Relaxed crystal structures

TiNb2O6 (P42/mnm), relaxed in r2SCAN:
{"group": "P4_2/mnm", "cell": {"a": 4.801, "c": 8.848}, "sites": [["Ti", "2a", 0, 0, 0], ["Nb", "4e", 0, 0, 0.3442], ["O", "4f", 0.2824, 0.2824, 0], ["O", "8j", 0.2965, 0.2965, 0.3372]]}

MgMo2O6 (P42/mnm), relaxed in r2SCAN:
{"group": "P4_2/mnm", "cell": {"a": 4.699, "c": 8.871}, "sites": [["Mg", "2a", 0, 0, 0], ["Mo", "4e", 0, 0, 0.3535], ["O", "4f", 0.2843, 0.2843, 0], ["O", "8j", 0.2766, 0.2766, 0.3224]]}

Ta2VO6 (P42/mnm), relaxed in HSEsol:
{"group": "P4_2/mnm", "cell": {"a": 4.742, "c": 9.057}, "sites": [["V", "2a", 0, 0, 0], ["Ta", "4e", 0, 0, 0.3304], ["O", "4f", 0.3126, 0.3126, 0], ["O", "8j", 0.2953, 0.2953, 0.324]]}

CrNb2O6 (P42/mnm), relaxed in r2SCAN:
{"group": "P4_2/mnm", "cell": {"a": 4.707, "c": 9.048}, "sites": [["Cr", "2a", 0, 0, 0], ["Nb", "4e", 0, 0, 0.3385], ["O", "4f", 0.2936, 0.2936, 0], ["O", "8j", 0.301, 0.301, 0.3348]]}

LiW2O6 (P42/mnm), relaxed in r2SCAN:
{"group": "P4_2/mnm", "cell": {"a": 4.741, "c": 8.913}, "sites": [["Li", "2a", 0, 0, 0], ["W", "4e", 0, 0, 0.3281], ["O", "4f", 0.3191, 0.3191, 0], ["O", "8j", 0.2901, 0.2901, 0.3133]]}
